Relaxed structures: P-3m1 PtSe2(0001) on Pm-3m NiAl(110)

8 cells of PtSe2(0001) on 8 of NiAl(110), with [1-540] along [1-13]; the film is strained by +0.6% and −4.8% in the plane and +3.8% along its normal. The learned potential PET-MAD placed the film on the substrate, for up to three pairs of terminations. DFT then relaxed up to 6 Å on each side of the interface, with the rest of the substrate held and the rest of the film rigid, and the same atoms of each slab alone.

The interface (48 Al, 48 Ni, 24 Pt and 48 Se atoms), relaxed in r2SCAN+rVV10:
168
Lattice="-8.5717 -4.0408 0 5.7145 -8.0815 0 0 0 40.32" pbc="T T F"
Al -4.286 -8.078 7.144
Al -1.429 -8.078 7.144
Al 1.428 -8.078 7.144
Al 4.285 -8.078 7.144
Al -7.144 -4.037 7.144
Al -4.286 -4.037 7.144
Al -1.429 -4.037 7.144
Al 1.428 -4.037 7.144
Ni -2.857 -10.1 7.282
Ni 0 -10.1 7.282
Ni -5.715 -6.059 7.282
Ni -2.857 -6.059 7.282
Ni 0 -6.059 7.282
Ni 2.857 -6.059 7.282
Ni -2.857 -2.018 7.282
Ni 0 -2.018 7.282
Al -1.43 -10.102 9.204
Al -4.287 -6.061 9.204
Al -1.429 -6.061 9.204
Al 1.428 -6.061 9.204
Al 4.285 -6.061 9.204
Al -4.287 -2.02 9.204
Al -1.429 -2.02 9.204
Al 1.428 -2.02 9.204
Ni -2.858 -8.082 9.258
Ni -0.001 -8.082 9.258
Ni 2.856 -8.082 9.258
Ni -5.715 -4.041 9.258
Ni -2.858 -4.041 9.258
Ni -0.001 -4.041 9.258
Ni 2.856 -4.041 9.258
Ni -0.001 0 9.258
Ni -2.857 -10.102 11.227
Ni 0 -10.102 11.227
Al -4.286 -8.082 11.236
Al -1.429 -8.082 11.236
Al 1.428 -8.082 11.236
Al 4.285 -8.082 11.236
Ni -5.714 -6.061 11.227
Ni -2.857 -6.061 11.227
Ni 0 -6.061 11.227
Ni 2.857 -6.061 11.227
Al -7.144 -4.041 11.236
Al -4.286 -4.041 11.236
Al -1.429 -4.041 11.236
Al 1.428 -4.041 11.236
Ni -2.857 -2.021 11.227
Ni 0 -2.021 11.227
Ni -2.848 -8.073 13.238
Ni -0.007 -8.078 13.25
Al -4.287 -6.057 13.249
Al -1.425 -6.057 13.246
Ni -2.855 -12.117 13.276
Al -1.433 -10.102 13.254
Al 1.427 -10.099 13.254
Ni 2.853 -8.084 13.268
Al -7.144 -6.053 13.26
Al 1.425 -6.057 13.254
Al 4.285 -6.063 13.259
Ni -5.715 -4.029 13.254
Ni -2.854 -4.041 13.255
Ni -0.006 -4.04 13.252
Ni 2.852 -4.038 13.253
Al -1.425 -2.012 13.259
Al -4.275 -8.095 15.226
Ni -2.841 -10.124 15.291
Ni -0.013 -10.096 15.27
Al -1.441 -8.086 15.277
Al 1.409 -8.07 15.268
Al 4.279 -8.077 15.287
Ni -5.692 -6.063 15.281
Ni -2.831 -6.055 15.26
Ni 2.831 -6.062 15.286
Ni -0.027 -6.043 15.284
Al -7.13 -4.043 15.302
Al -4.286 -4.032 15.263
Al -1.417 -4.015 15.271
Al 1.422 -4.024 15.258
Ni -2.869 -1.999 15.276
Ni 0.002 -2 15.305
Ni -5.672 -8.101 17.179
Ni -2.913 -8.107 17.21
Ni -0.027 -8.08 17.213
Ni 2.786 -8.045 17.249
Al -4.241 -6.063 17.248
Al 4.274 -6.105 17.246
Ni -2.834 -4.006 17.172
Al -1.415 -10.129 17.305
Al 1.411 -10.098 17.266
Al -1.441 -6.051 17.318
Al -7.112 -6.044 17.269
Al 1.384 -6.007 17.271
Ni -5.65 -4.09 17.289
Ni 0.029 -3.967 17.271
Al -1.457 -1.973 17.276
Ni -0.007 -0.003 17.326
Se -4.211 -8.441 19.333
Se 1.986 -7.109 19.497
Se -2.818 -2.487 19.521
Se 5.516 -8.015 19.645
Se -5.287 -4.875 19.577
Se 0.69 -3.486 19.555
Se -0.678 -9.433 19.685
Se -1.684 -6.002 19.8
Pt -5.753 -6.999 20.889
Pt 3.962 -6.498 20.916
Pt 1.433 -9.039 21.035
Pt -3.228 -4.474 21.025
Pt -0.757 -1.967 20.995
Pt -2.191 -8.014 21.095
Pt 0.373 -5.514 21.05
Pt -6.785 -3.457 21.076
Se 2.466 -5.009 22.242
Se 3.477 -8.521 22.318
Se -3.773 -6.545 22.331
Se -7.256 -5.568 22.308
Se -2.645 -10.067 22.373
Se -0.048 -7.536 22.41
Se -1.189 -3.981 22.385
Se -4.721 -2.991 22.386
Se -0.511 -9.634 25.079
Se -4.082 -8.624 25.079
Se 5.561 -8.119 25.079
Se 1.989 -7.109 25.079
Se -1.582 -6.099 25.079
Se -5.154 -5.088 25.079
Se 0.918 -3.573 25.079
Se -2.654 -2.563 25.079
Pt 1.535 -9.156 26.431
Pt -2.037 -8.146 26.431
Pt -5.608 -7.136 26.431
Pt 4.035 -6.631 26.431
Pt 0.464 -5.621 26.431
Pt -3.108 -4.61 26.431
Pt -6.68 -3.6 26.431
Pt -0.608 -2.085 26.431
Se -2.49 -10.194 27.784
Se 3.582 -8.679 27.784
Se 0.01 -7.668 27.784
Se -3.561 -6.658 27.784
Se -7.133 -5.648 27.784
Se 2.51 -5.143 27.784
Se -1.061 -4.133 27.784
Se -4.633 -3.123 27.784
Se -0.396 -9.785 30.552
Se -3.968 -8.775 30.552
Se 2.104 -7.259 30.552
Se -1.468 -6.249 30.552
Se -5.039 -5.239 30.552
Se 1.032 -3.724 30.552
Se -2.539 -2.713 30.552
Se -0.039 -0.188 30.552
Pt 1.655 -9.315 31.889
Pt -1.917 -8.304 31.889
Pt -5.488 -7.294 31.889
Pt 4.155 -6.789 31.889
Pt 0.583 -5.779 31.889
Pt -2.988 -4.769 31.889
Pt -6.56 -3.758 31.889
Pt -0.488 -2.243 31.889
Se -2.369 -10.355 33.249
Se 3.703 -8.84 33.249
Se 0.131 -7.83 33.249
Se -3.44 -6.82 33.249
Se -7.012 -5.809 33.249
Se 2.631 -5.304 33.249
Se -0.94 -4.294 33.249
Se -4.512 -3.284 33.249

The strained slab of P-3m1 PtSe2(0001) alone (24 Pt and 48 Se atoms), relaxed in r2SCAN+rVV10:
72
Lattice="-8.5717 -4.0408 0 5.7145 -8.0815 0 0 0 26.88" pbc="T T F"
Se -0.637 -9.492 6.606
Se -4.209 -8.482 6.606
Se 5.434 -7.977 6.606
Se 1.863 -6.967 6.606
Se -1.708 -5.957 6.606
Se -5.28 -4.946 6.606
Se 0.792 -3.431 6.606
Se -2.78 -2.421 6.606
Pt 1.411 -9.016 7.957
Pt -2.161 -8.005 7.957
Pt -5.732 -6.995 7.957
Pt 3.911 -6.49 7.957
Pt 0.339 -5.48 7.957
Pt -3.232 -4.47 7.957
Pt -6.804 -3.46 7.957
Pt -0.732 -1.944 7.957
Se -2.612 -10.056 9.29
Se 3.46 -8.541 9.29
Se -0.112 -7.531 9.289
Se -3.683 -6.521 9.29
Se -7.255 -5.511 9.29
Se 2.388 -5.005 9.29
Se -1.183 -3.995 9.29
Se -4.755 -2.985 9.29
Se -0.518 -9.643 12.081
Se -4.09 -8.633 12.081
Se 5.554 -8.128 12.081
Se 1.982 -7.117 12.081
Se -1.59 -6.107 12.081
Se -5.161 -5.097 12.081
Se 0.911 -3.582 12.081
Se -2.661 -2.572 12.081
Pt 1.528 -9.165 13.433
Pt -2.044 -8.155 13.433
Pt -5.615 -7.144 13.433
Pt 4.028 -6.639 13.433
Pt 0.456 -5.629 13.433
Pt -3.115 -4.619 13.433
Pt -6.687 -3.609 13.433
Pt -0.615 -2.094 13.433
Se -2.497 -10.203 14.786
Se 3.575 -8.687 14.786
Se 0.003 -7.677 14.786
Se -3.569 -6.667 14.786
Se -7.14 -5.657 14.786
Se 2.503 -5.152 14.786
Se -1.069 -4.141 14.786
Se -4.64 -3.131 14.786
Se -0.404 -9.793 17.554
Se -3.975 -8.783 17.554
Se 2.097 -7.268 17.554
Se -1.475 -6.258 17.554
Se -5.046 -5.248 17.554
Se 1.025 -3.732 17.554
Se -2.546 -2.722 17.554
Se -0.046 -0.197 17.554
Pt 1.648 -9.323 18.891
Pt -1.924 -8.313 18.891
Pt -5.496 -7.303 18.891
Pt 4.148 -6.798 18.891
Pt 0.576 -5.787 18.891
Pt -2.995 -4.777 18.891
Pt -6.567 -3.767 18.891
Pt -0.495 -2.252 18.891
Se -2.376 -10.364 20.25
Se 3.696 -8.849 20.25
Se 0.124 -7.838 20.25
Se -3.448 -6.828 20.25
Se -7.019 -5.818 20.25
Se 2.624 -5.313 20.25
Se -0.947 -4.303 20.25
Se -4.519 -3.292 20.25
